Relaxed structures from a DFT study of interstitial H near the interface of amorphous Al2O3 on amorphous InGa3Zn2O8

They can include metastable forms and reference structures, such as a clean host or a free molecule. Learned potentials proposed many of the starting structures, and made any amorphous part.

A periodic cell (Al52Ga30HIn10O158Zn20, net moment 1 μB), relaxed in r2SCAN:
271
Lattice="11 0 0 0 11 0 0 0 25.3497" pbc="T T T"
Ga 8.363 3.909 0.21
O 7.866 9.382 0.204
O 0.286 9.904 0.261
In 2.508 3.903 0.424
Zn 7.568 0.339 0.706
Zn 3.606 0.681 0.676
O 5.598 7.188 0.694
Ga 5.537 5.231 0.949
Ga 9.584 9.096 0.911
Ga 3.438 7.34 0.991
O 3.679 5.467 1.147
O 8.945 5.47 1.131
O 5.779 3.197 1.189
In 10.982 6.191 1.247
O 1.514 7.727 1.185
O 8.98 2.826 1.587
O 0.36 0.982 1.746
O 2.987 2.291 1.663
Zn 10.924 2.863 1.683
O 3.294 10.096 1.706
Zn 1.44 9.711 1.887
O 8.981 10.562 2.112
O 6.266 0.359 2.166
O 0.789 4.458 2.305
O 9.859 7.804 2.312
Ga 6.031 2.104 2.606
Zn 8.294 6.418 2.735
O 6.006 5.511 2.782
O 3.931 7.817 2.766
Ga 10.282 0.38 3.147
O 7.245 8.01 3.063
Zn 8.699 3.693 3.249
Ga 5.62 7.286 3.324
Ga 2.815 2.015 3.445
Ga 3.852 9.862 3.429
In 7.283 10.021 3.455
O 0.375 9.834 3.584
O 0.936 6.716 3.842
O 4.639 2.549 3.851
O 7.281 2.479 3.911
Zn 4.763 4.586 3.888
Ga 10.702 8.075 3.948
O 2.865 0.343 4.11
Ga 1.259 4.811 4.061
O 10.01 1.88 4.245
O 8.731 5.265 4.273
Zn 2.781 7.137 4.293
O 5.415 9.769 4.386
O 1.747 2.95 4.569
O 3.098 5.22 4.663
O 8.668 10.702 4.898
O 2.946 8.907 5.017
Zn 1.6 10.343 5.107
Ga 8.312 1.549 5.174
O 5.172 7.218 5.151
Ga 5.471 2.47 5.553
O 5.896 4.275 5.602
O 10.056 8.022 5.639
Zn 10.717 2.906 5.833
O 0.517 4.712 5.809
Ga 4.611 8.846 5.953
O 6.649 1.165 6.074
In 7.822 5.009 6.172
Zn 4.814 5.858 6.405
O 8.754 2.895 6.464
In 2.44 3.886 6.522
Zn 10.758 6.34 6.579
O 4.033 2.433 6.73
In 9.138 9.603 6.676
O 0.592 10.307 6.699
O 4.526 10.447 6.978
O 7.1 9.184 7.193
Ga 6.307 10.827 7.323
O 0.957 2.466 7.419
O 9.188 5.773 7.472
O 1.332 7.051 7.498
O 6.336 6.003 7.642
Zn 1.576 0.624 7.691
O 3.661 5.087 7.754
O 4.231 8.039 7.757
Ga 0.869 8.756 7.774
O 8.879 0.287 8.049
Ga 4.439 1.923 8.443
In 8.043 2.233 8.436
O 10.13 8.912 8.499
O 6.126 1.16 8.673
Zn 2.907 6.714 8.693
In 6.203 7.828 8.74
Ga 3.873 9.772 8.658
O 3.143 0.735 8.897
Ga 5.464 4.83 8.935
O 2.057 9.486 8.928
O 7.139 3.996 9.125
Ga 0.377 2.727 9.19
Zn 8.807 5.108 9.21
O 9.657 3.221 9.513
O 5.471 9.674 9.646
O 0.256 0.889 9.749
O 4.532 3.279 9.683
Ga 9.616 10.91 9.747
O 1.625 3.955 9.8
O 4.872 6.307 9.948
Ga 9.524 7.921 9.921
O 7.787 7.38 9.994
Zn 1.883 0.001 10.334
O 10.055 6.229 10.378
Zn 6.347 0.208 10.479
O 8.216 0.967 10.557
O 2.156 6.929 10.646
Ga 3.088 3.367 10.805
O 9.834 9.476 11.011
In 0.768 5.414 11.146
O 2.985 9.829 11.347
O 2.522 1.775 11.567
In 9.143 2.57 11.625
Zn 7.878 6.267 11.643
Ga 4.429 6.369 11.737
Ga 2.216 8.303 11.911
O 0.017 3.501 11.984
O 3.52 4.69 12.04
O 5.482 0.729 12.227
O 8.256 4.448 12.152
O 6.109 6.808 12.404
Zn 3.621 0.227 12.505
O 10.287 1.095 12.842
Ga 1.068 1.599 12.779
Ga 9.892 9.119 12.85
O 3.54 7.491 12.979
O 8.549 7.814 12.97
O 0.66 8.343 13.028
H 6.172 10.444 13.085
O 0.609 5.654 13.276
Ga 6.191 1.931 13.416
O 1.935 0.1 13.511
O 5.982 3.718 13.635
Ga 6.822 8.025 13.587
O 8.029 2.129 13.656
Al 0.073 4.058 13.696
Al 7.854 4.106 13.831
Zn 4.082 4.158 13.765
O 6.585 9.958 13.844
O 1.306 2.861 14.078
Al 0.705 7.057 14.283
O 9.699 10.025 14.446
Ga 9.482 0.955 14.594
O 9.562 4.043 14.608
O 7.511 5.629 14.786
Al 3.749 7.504 14.813
O 4.225 5.712 15.028
O 5.532 1.375 15.123
O 5.791 7.612 15.099
O 3.393 9.313 15.086
Al 2.026 10.493 15.133
O 2.107 6.794 15.26
O 10.357 7.291 15.362
Al 6.498 10.902 15.416
O 3.318 3.44 15.506
Al 5.891 5.779 15.644
Al 8.8 6.496 15.747
Al 1.486 2.516 15.845
O 8.104 0.372 15.935
O 10.574 1.908 15.902
Al 2.566 5.137 15.888
O 2.343 0.968 16.041
Al 9.978 9.009 15.966
O 0.708 9.677 16.035
O 0.88 4.288 16.108
O 8.273 8.224 16.065
Al 4.809 2.71 16.182
Al 9.894 3.583 16.401
O 5.871 4.118 16.474
O 5.767 9.794 16.513
Al 4.096 9.367 16.733
Al 6.619 8.206 16.762
O 9.042 5.184 16.935
O 8.169 2.872 16.955
O 4.118 7.656 17.005
O 6.737 6.372 17.184
Al 7.387 4.411 17.378
Al 8.067 1.224 17.506
O 2.719 5.321 17.625
O 2.956 10.208 17.648
O 4.395 1.949 17.67
O 1.638 2.542 17.805
Al 1.206 9.635 17.768
Al 2.766 1.032 17.93
O 10.263 9.124 18.082
O 10.395 3.469 18.221
Al 1.269 4.354 18.248
Al 2.958 6.993 18.159
O 1.489 7.968 18.218
O 6.622 0.609 18.312
O 9.461 0.827 18.502
O 6.94 8.541 18.473
O 0.98 0.211 18.593
Al 0.022 1.816 18.564
O 0.207 5.747 18.555
Al 10.847 7.439 18.948
Al 9.566 5.065 18.962
Al 7.343 6.836 18.951
O 7.604 4.787 19.091
O 9.088 6.876 19.083
Al 5.227 1.554 19.22
Al 9.559 10.252 19.347
Al 6.47 10.061 19.41
O 4.808 9.356 19.635
O 3.493 0.933 19.675
O 3.55 6.823 19.788
O 1.952 4.267 20.035
O 6.063 2.909 20.121
O 6.044 6.442 20.091
O 8.066 10.094 20.224
O 0.561 1.896 20.273
Al 1.08 0.151 20.488
Al 6.224 4.699 20.528
O 5.819 0.462 20.616
Al 4.996 7.838 20.639
O 2.189 9.737 20.577
O 9.883 4.71 20.679
O 0.286 7.493 20.666
Al 3.863 10.458 20.68
Al 3.022 5.493 20.798
O 10.538 10.316 20.776
Al 1.401 3.058 21.227
O 4.45 4.594 21.362
Al 6.667 1.816 21.484
Al 0.145 5.829 21.545
Al 1.823 8.152 21.532
O 6.355 8.608 21.574
O 1.906 6.259 21.926
O 3.688 8.236 21.883
Al 7.711 9.586 21.893
O 8.345 2.354 21.96
O 7.272 4.886 22.024
Al 8.956 4.219 22.139
O 2.771 2.455 22.237
O 1.109 0.389 22.281
O 0.521 4.004 22.393
O 4.01 10.944 22.476
Al 10.721 10.177 22.599
Al 4.21 3.401 22.654
O 9.191 9.062 22.722
O 7.197 0.118 22.84
O 5.707 2.471 22.832
O 9.868 6.04 22.768
Al 2.577 0.836 23.043
O 0.906 8.82 23.031
Al 6.651 5.776 23.436
O 5.078 6.395 23.382
Al 8.541 1.383 23.46
Al 4.291 7.915 23.482
Al 5.467 10.814 23.522
Al 9.325 7.477 23.552
O 10.035 0.487 23.87
O 9.327 3.76 23.925
O 7.651 7.12 24.033
Al 0.093 3.981 24.067
O 5.466 9.149 24.128
O 4.098 3.5 24.413
O 2.961 8.018 24.63
O 2.165 0.569 24.697
Al 5.757 2.61 24.758
O 6.691 4.586 24.812
Al 1.133 8.389 24.778
O 5.173 0.878 24.891
O 7.582 1.93 24.856
O 0.968 5.184 24.991
O 10.342 7.709 24.988
O 0.565 2.607 25.075
Al 6.654 8.206 25.064
Al 0.454 0.761 25.226

A periodic cell (Al52Ga30HIn10O158Zn20, charge +1), relaxed in r2SCAN:
271
Lattice="11 0 0 0 11 0 0 0 25.3497" pbc="T T T"
Ga 8.358 3.902 0.23
O 7.862 9.382 0.223
O 0.278 9.906 0.281
In 2.51 3.904 0.436
Zn 7.558 0.333 0.714
Zn 3.601 0.679 0.681
O 5.603 7.197 0.727
Ga 9.581 9.092 0.924
Ga 5.537 5.235 0.96
Ga 3.433 7.342 1.002
O 5.789 3.193 1.208
O 3.68 5.47 1.163
O 8.943 5.46 1.158
In 10.976 6.19 1.248
O 1.51 7.726 1.196
O 8.969 2.819 1.617
O 2.989 2.291 1.675
Zn 10.916 2.869 1.692
O 3.291 10.1 1.722
O 0.359 0.989 1.76
Zn 1.44 9.704 1.895
O 8.976 10.554 2.137
O 6.266 0.352 2.182
O 0.78 4.461 2.324
O 9.857 7.796 2.323
Ga 6.029 2.096 2.62
O 6.004 5.507 2.798
Zn 8.294 6.407 2.76
O 3.923 7.819 2.781
Ga 10.286 0.379 3.149
O 7.25 7.998 3.108
Zn 8.674 3.685 3.271
Ga 5.614 7.284 3.327
Ga 3.848 9.861 3.444
Ga 2.814 2.009 3.454
In 7.28 10.013 3.468
O 0.371 9.831 3.592
O 4.638 2.544 3.866
Zn 4.761 4.579 3.896
O 0.938 6.715 3.875
O 7.265 2.457 3.952
Ga 10.702 8.073 3.954
O 2.862 0.342 4.127
Ga 1.257 4.81 4.075
O 10.007 1.852 4.277
O 8.72 5.246 4.304
Zn 2.784 7.135 4.316
O 5.411 9.775 4.403
O 1.746 2.942 4.581
O 3.099 5.209 4.68
O 8.641 10.684 4.938
O 2.939 8.91 5.037
Zn 1.592 10.344 5.111
Ga 8.313 1.53 5.208
O 5.152 7.221 5.16
Ga 5.49 2.462 5.557
O 5.897 4.271 5.62
O 10.044 8.01 5.639
Zn 10.72 2.896 5.843
O 0.52 4.695 5.827
Ga 4.605 8.85 5.966
O 6.66 1.172 6.141
In 7.811 4.995 6.203
Zn 4.8 5.859 6.408
O 8.768 2.873 6.499
In 2.447 3.865 6.519
Zn 10.749 6.33 6.573
O 4.049 2.432 6.737
In 9.122 9.579 6.69
O 0.565 10.303 6.689
O 4.525 10.442 6.995
O 7.09 9.172 7.214
O 0.965 2.447 7.436
Ga 6.301 10.813 7.371
O 9.187 5.763 7.486
O 1.342 7.042 7.464
Zn 1.558 0.589 7.714
O 6.316 6.008 7.651
Ga 0.866 8.74 7.744
O 3.647 5.081 7.754
O 4.212 8.036 7.782
O 8.87 0.256 8.09
Ga 4.443 1.914 8.448
In 8.033 2.206 8.461
O 10.128 8.842 8.458
O 6.122 1.15 8.714
Zn 2.879 6.697 8.701
Ga 3.86 9.77 8.674
In 6.18 7.825 8.758
O 3.142 0.735 8.894
Ga 5.445 4.825 8.929
O 2.029 9.517 8.893
O 7.127 3.985 9.076
Ga 0.374 2.717 9.196
Zn 8.799 5.079 9.215
O 9.655 3.206 9.535
O 5.472 9.686 9.643
O 4.512 3.285 9.67
O 0.245 0.881 9.756
O 1.6 3.948 9.828
Ga 9.598 10.93 9.791
Ga 9.51 7.894 9.885
O 4.857 6.293 9.962
O 7.77 7.385 9.994
Zn 1.891 0.013 10.341
O 10.012 6.209 10.405
Zn 6.311 0.214 10.549
O 8.213 0.98 10.589
O 2.075 6.911 10.618
Ga 3.079 3.352 10.808
O 9.838 9.457 10.975
In 0.722 5.38 11.192
O 2.991 9.8 11.31
O 2.489 1.746 11.512
Zn 7.91 6.258 11.64
In 9.166 2.578 11.668
Ga 4.463 6.33 11.759
Ga 2.222 8.273 11.876
O 3.54 4.661 12.046
O 0.007 3.514 12.08
O 8.201 4.421 12.137
O 5.397 0.86 12.161
O 6.133 6.791 12.411
Zn 3.639 0.189 12.494
O 10.3 1.048 12.832
Ga 1.07 1.574 12.754
Ga 9.93 9.083 12.807
O 3.543 7.472 12.953
O 8.573 7.793 12.951
O 0.673 8.347 13.016
O 0.629 5.664 13.294
Ga 6.2 1.868 13.425
O 1.95 0.066 13.48
Ga 6.846 7.986 13.608
O 8.041 2.093 13.655
O 5.99 3.666 13.687
Zn 4.094 4.117 13.772
Al 7.836 4.101 13.831
Al 0.162 4.07 13.858
O 1.392 2.797 14.037
O 6.928 9.936 13.985
H 7.924 9.978 14.045
Al 0.71 7.072 14.289
O 9.587 10.008 14.396
Ga 9.49 0.996 14.591
O 9.532 4.033 14.601
O 7.498 5.645 14.778
Al 3.753 7.504 14.792
O 4.214 5.704 15.009
O 5.542 1.351 15.145
O 5.766 7.615 15.093
O 3.397 9.307 15.081
Al 2.034 10.493 15.116
O 2.114 6.826 15.263
O 10.35 7.309 15.353
O 3.324 3.439 15.524
Al 6.518 10.911 15.493
Al 5.875 5.776 15.648
Al 8.8 6.496 15.741
Al 1.526 2.522 15.813
O 0.845 4.314 15.845
O 10.585 1.926 15.882
Al 2.549 5.147 15.857
O 8.141 0.383 15.978
O 2.347 0.963 16.034
Al 9.95 9.017 15.966
O 0.67 9.709 15.996
O 8.262 8.215 16.073
Al 4.82 2.708 16.185
Al 9.87 3.589 16.39
O 5.868 4.123 16.486
O 5.747 9.785 16.534
Al 4.078 9.348 16.741
Al 6.604 8.2 16.773
O 9.042 5.196 16.935
O 8.169 2.889 16.972
O 4.112 7.639 17.018
O 6.726 6.372 17.187
Al 7.38 4.43 17.388
Al 8.073 1.246 17.538
O 2.653 5.313 17.601
O 2.935 10.203 17.635
O 4.395 1.948 17.67
Al 1.181 9.652 17.741
O 1.642 2.591 17.761
Al 2.765 1.033 17.917
O 10.253 9.151 18.069
O 10.423 3.494 18.196
Al 2.928 6.987 18.152
O 1.468 7.982 18.197
O 6.62 0.615 18.313
Al 1.293 4.353 18.364
O 9.47 0.858 18.524
Al 0.031 1.833 18.549
O 6.938 8.542 18.481
O 0.986 0.237 18.571
O 0.219 5.749 18.582
Al 9.565 5.078 18.967
Al 7.342 6.841 18.962
Al 10.847 7.452 18.952
O 7.611 4.802 19.1
O 9.092 6.888 19.078
Al 5.221 1.563 19.224
Al 6.465 10.06 19.418
Al 9.557 10.272 19.35
O 4.796 9.364 19.629
O 3.48 0.943 19.67
O 3.532 6.813 19.778
O 6.06 2.917 20.13
O 1.978 4.262 20.08
O 6.036 6.445 20.096
O 8.065 10.113 20.226
O 0.583 1.918 20.252
Al 1.091 0.166 20.478
Al 6.223 4.705 20.545
O 5.806 0.469 20.617
Al 4.989 7.846 20.63
O 2.193 9.749 20.586
O 9.885 4.716 20.681
O 0.286 7.508 20.669
Al 3.867 10.475 20.68
Al 3.032 5.512 20.837
O 10.548 10.33 20.769
Al 1.402 3.047 21.264
O 4.457 4.607 21.393
Al 6.666 1.818 21.494
Al 1.82 8.166 21.539
Al 0.137 5.843 21.552
O 6.351 8.625 21.557
O 1.892 6.267 21.944
O 3.687 8.217 21.884
Al 7.71 9.595 21.893
O 8.345 2.36 21.97
O 7.274 4.892 22.036
Al 8.96 4.225 22.15
O 1.106 0.418 22.273
O 2.778 2.459 22.263
O 0.504 3.998 22.407
O 4.008 10.941 22.482
Al 10.723 10.193 22.596
Al 4.217 3.406 22.677
O 9.191 9.071 22.72
O 7.194 0.125 22.842
O 5.709 2.471 22.847
O 9.861 6.047 22.771
O 0.908 8.841 23.039
Al 2.576 0.833 23.052
O 5.08 6.398 23.42
Al 8.541 1.386 23.469
Al 6.654 5.776 23.452
Al 4.287 7.917 23.489
Al 5.466 10.815 23.529
Al 9.322 7.487 23.555
O 10.036 0.492 23.876
O 9.322 3.768 23.945
O 7.651 7.126 24.043
Al 0.088 3.979 24.083
O 5.467 9.149 24.131
O 4.106 3.501 24.436
O 2.959 8.025 24.641
O 2.158 0.561 24.705
Al 5.76 2.607 24.775
O 6.692 4.589 24.831
Al 1.13 8.397 24.786
O 5.175 0.874 24.905
O 7.585 1.929 24.872
O 0.969 5.181 25.004
O 10.34 7.712 24.993
O 0.561 2.607 25.092
Al 6.649 8.206 25.074
Al 0.449 0.761 25.237

A periodic cell (Al52Ga30HIn10O158Zn20, charge -1), relaxed in r2SCAN:
271
Lattice="11 0 0 0 11 0 0 0 25.3497" pbc="T T T"
Ga 8.365 3.918 0.219
O 7.874 9.383 0.2
O 0.29 9.903 0.264
In 2.501 3.9 0.447
Zn 7.594 0.346 0.723
Zn 3.608 0.673 0.691
O 5.587 7.182 0.673
Ga 9.588 9.093 0.921
Ga 5.532 5.227 0.959
Ga 3.443 7.344 0.996
O 3.677 5.469 1.148
O 8.955 5.478 1.123
O 5.776 3.195 1.195
O 1.52 7.73 1.186
In 10.996 6.189 1.267
O 8.982 2.827 1.583
O 2.991 2.281 1.671
Zn 10.923 2.847 1.708
O 3.299 10.076 1.7
O 0.359 0.967 1.764
Zn 1.438 9.721 1.9
O 8.99 10.563 2.107
O 6.27 0.353 2.163
O 0.813 4.441 2.297
O 9.865 7.804 2.318
Ga 6.035 2.098 2.612
Zn 8.298 6.411 2.738
O 6.01 5.511 2.782
O 3.942 7.809 2.769
O 7.246 8.014 3.028
Ga 10.276 0.368 3.181
Zn 8.723 3.673 3.269
Ga 5.63 7.284 3.339
Ga 3.857 9.843 3.428
Ga 2.823 2.004 3.456
In 7.291 10.021 3.463
O 0.383 9.825 3.598
O 0.944 6.703 3.811
O 4.645 2.535 3.856
O 7.292 2.471 3.903
Zn 4.781 4.576 3.903
Ga 10.711 8.062 3.958
O 2.869 0.324 4.103
Ga 1.273 4.797 4.061
O 10.011 1.908 4.236
O 8.736 5.264 4.268
Zn 2.784 7.125 4.295
O 5.424 9.748 4.379
O 1.756 2.944 4.572
O 3.107 5.216 4.657
O 8.716 10.706 4.873
O 2.963 8.89 5.021
Zn 1.618 10.325 5.125
Ga 8.314 1.547 5.181
O 5.199 7.204 5.16
Ga 5.467 2.449 5.568
O 5.902 4.254 5.604
O 10.076 8.01 5.651
O 0.524 4.716 5.803
Zn 10.708 2.917 5.853
O 6.649 1.127 6.046
Ga 4.633 8.835 5.959
In 7.834 5.007 6.176
Zn 4.832 5.842 6.413
O 8.745 2.895 6.469
In 2.441 3.883 6.536
Zn 10.777 6.334 6.608
O 4.024 2.41 6.736
In 9.158 9.6 6.68
O 0.625 10.293 6.727
O 4.547 10.435 6.983
O 7.116 9.164 7.181
Ga 6.335 10.815 7.336
O 0.951 2.476 7.424
O 9.204 5.758 7.481
O 1.342 7.041 7.542
O 6.36 5.978 7.641
Zn 1.591 0.648 7.68
O 4.256 8.025 7.75
O 3.679 5.072 7.759
Ga 0.886 8.752 7.818
O 8.866 0.285 8.041
Ga 4.441 1.906 8.451
In 8.051 2.243 8.456
O 10.139 8.93 8.533
O 6.134 1.156 8.671
Zn 2.948 6.71 8.69
In 6.232 7.809 8.741
Ga 3.893 9.755 8.662
O 3.146 0.708 8.9
Ga 5.488 4.813 8.952
O 2.093 9.42 8.989
Ga 0.385 2.722 9.206
O 7.16 4 9.188
Zn 8.832 5.126 9.235
O 9.669 3.226 9.528
O 5.494 9.657 9.648
O 4.544 3.259 9.697
Ga 9.618 10.893 9.741
O 0.262 0.875 9.752
O 1.646 3.946 9.807
O 4.893 6.299 9.937
O 7.82 7.313 9.992
Ga 9.548 7.909 9.952
Zn 1.885 10.977 10.334
O 10.146 6.235 10.358
Zn 6.357 0.202 10.487
O 8.223 0.961 10.561
O 2.302 6.911 10.737
Ga 3.101 3.348 10.816
O 9.819 9.466 11.041
In 0.83 5.414 11.16
O 2.997 9.846 11.39
O 2.518 1.771 11.59
In 9.135 2.576 11.623
Zn 7.787 6.245 11.653
Ga 4.318 6.406 11.699
O 0.023 3.494 11.987
Ga 2.216 8.338 11.971
O 3.496 4.684 12.052
O 5.487 0.734 12.242
O 8.263 4.46 12.184
O 6.033 6.828 12.392
Zn 3.616 0.257 12.531
Ga 1.055 1.606 12.791
O 10.272 1.108 12.87
Ga 9.857 9.101 12.871
O 3.517 7.508 13.046
O 8.504 7.805 12.996
O 0.643 8.341 13.055
H 6.156 10.464 13.098
O 0.623 5.647 13.296
Ga 6.185 1.941 13.428
O 1.92 0.109 13.538
Ga 6.764 8.031 13.571
O 8.022 2.142 13.694
O 5.98 3.727 13.665
Al 0.057 4.055 13.686
Zn 4.086 4.181 13.772
Al 7.855 4.101 13.857
O 6.553 9.961 13.859
O 1.281 2.864 14.107
Al 0.707 7.05 14.301
O 9.685 10.023 14.465
Ga 9.473 0.959 14.611
O 9.569 4.056 14.634
O 7.503 5.62 14.814
Al 3.737 7.508 14.861
O 5.523 1.38 15.142
O 4.215 5.713 15.063
O 5.789 7.611 15.122
O 3.38 9.322 15.124
Al 2.014 10.498 15.155
O 2.093 6.79 15.304
O 10.352 7.288 15.371
Al 6.485 10.905 15.428
O 3.308 3.439 15.523
Al 5.884 5.778 15.664
Al 8.797 6.494 15.755
O 10.565 1.907 15.935
Al 1.475 2.515 15.867
Al 2.564 5.132 15.913
O 8.091 0.371 15.953
Al 9.972 9.006 15.974
O 2.332 0.968 16.069
O 8.279 8.218 16.102
O 0.696 9.679 16.061
Al 4.799 2.712 16.197
O 0.88 4.285 16.168
Al 9.892 3.587 16.421
O 5.86 4.117 16.502
O 5.763 9.796 16.533
Al 6.619 8.207 16.776
Al 4.09 9.376 16.764
O 8.163 2.875 16.973
O 9.037 5.189 16.956
O 4.107 7.662 17.023
O 6.725 6.372 17.207
Al 7.381 4.414 17.394
Al 8.059 1.225 17.52
O 4.387 1.948 17.687
O 2.722 5.319 17.652
O 2.947 10.211 17.681
O 1.631 2.537 17.835
Al 1.197 9.635 17.793
Al 2.758 1.034 17.951
O 10.262 9.122 18.115
O 10.384 3.47 18.245
Al 2.95 6.993 18.175
O 1.484 7.968 18.24
O 6.615 0.609 18.33
Al 1.258 4.356 18.251
O 9.452 0.83 18.52
O 6.932 8.541 18.491
O 0.966 0.211 18.616
Al 0.013 1.818 18.581
O 0.2 5.751 18.571
Al 9.56 5.066 18.979
Al 7.336 6.837 18.966
Al 10.838 7.442 18.968
O 7.599 4.786 19.109
O 9.079 6.876 19.11
Al 5.221 1.552 19.235
Al 6.464 10.059 19.429
Al 9.556 10.257 19.366
O 4.799 9.356 19.644
O 3.485 0.934 19.696
O 3.546 6.826 19.804
O 1.942 4.27 20.048
O 6.061 2.905 20.133
O 6.038 6.44 20.106
O 8.063 10.099 20.238
O 0.55 1.897 20.293
Al 1.073 0.154 20.506
Al 6.22 4.696 20.54
O 5.812 0.46 20.63
O 2.178 9.737 20.589
O 9.882 4.708 20.694
O 0.281 7.492 20.685
Al 4.991 7.838 20.65
Al 3.853 10.453 20.695
Al 3.018 5.492 20.808
O 10.53 10.322 20.798
Al 1.397 3.059 21.239
O 4.444 4.587 21.366
Al 6.665 1.81 21.497
Al 1.819 8.153 21.546
Al 0.144 5.825 21.562
O 6.354 8.616 21.572
O 1.907 6.261 21.94
O 3.686 8.249 21.892
Al 7.71 9.589 21.906
O 8.342 2.354 21.966
O 7.269 4.884 22.033
Al 8.952 4.219 22.15
O 2.768 2.456 22.248
O 1.109 0.389 22.297
O 0.523 4.007 22.408
O 4.006 10.945 22.487
Al 10.718 10.179 22.619
Al 4.207 3.402 22.666
O 9.188 9.06 22.734
O 7.194 0.123 22.845
O 5.703 2.473 22.84
O 9.862 6.037 22.78
O 0.905 8.822 23.041
Al 2.576 0.839 23.059
Al 6.648 5.777 23.444
O 5.076 6.396 23.355
Al 8.543 1.391 23.471
Al 4.293 7.916 23.488
Al 5.465 10.817 23.531
Al 9.324 7.476 23.566
O 10.03 0.488 23.88
O 9.326 3.749 23.929
O 7.647 7.122 24.037
Al 0.092 3.976 24.082
O 5.47 9.15 24.13
O 4.095 3.503 24.423
O 2.962 8.017 24.63
O 2.164 0.569 24.711
Al 5.753 2.609 24.769
O 6.69 4.588 24.817
Al 1.135 8.388 24.789
O 5.162 0.881 24.893
O 7.575 1.929 24.862
O 0.967 5.183 24.997
O 10.345 7.708 24.995
O 0.561 2.601 25.087
Al 6.657 8.211 25.073
Al 0.455 0.758 25.246
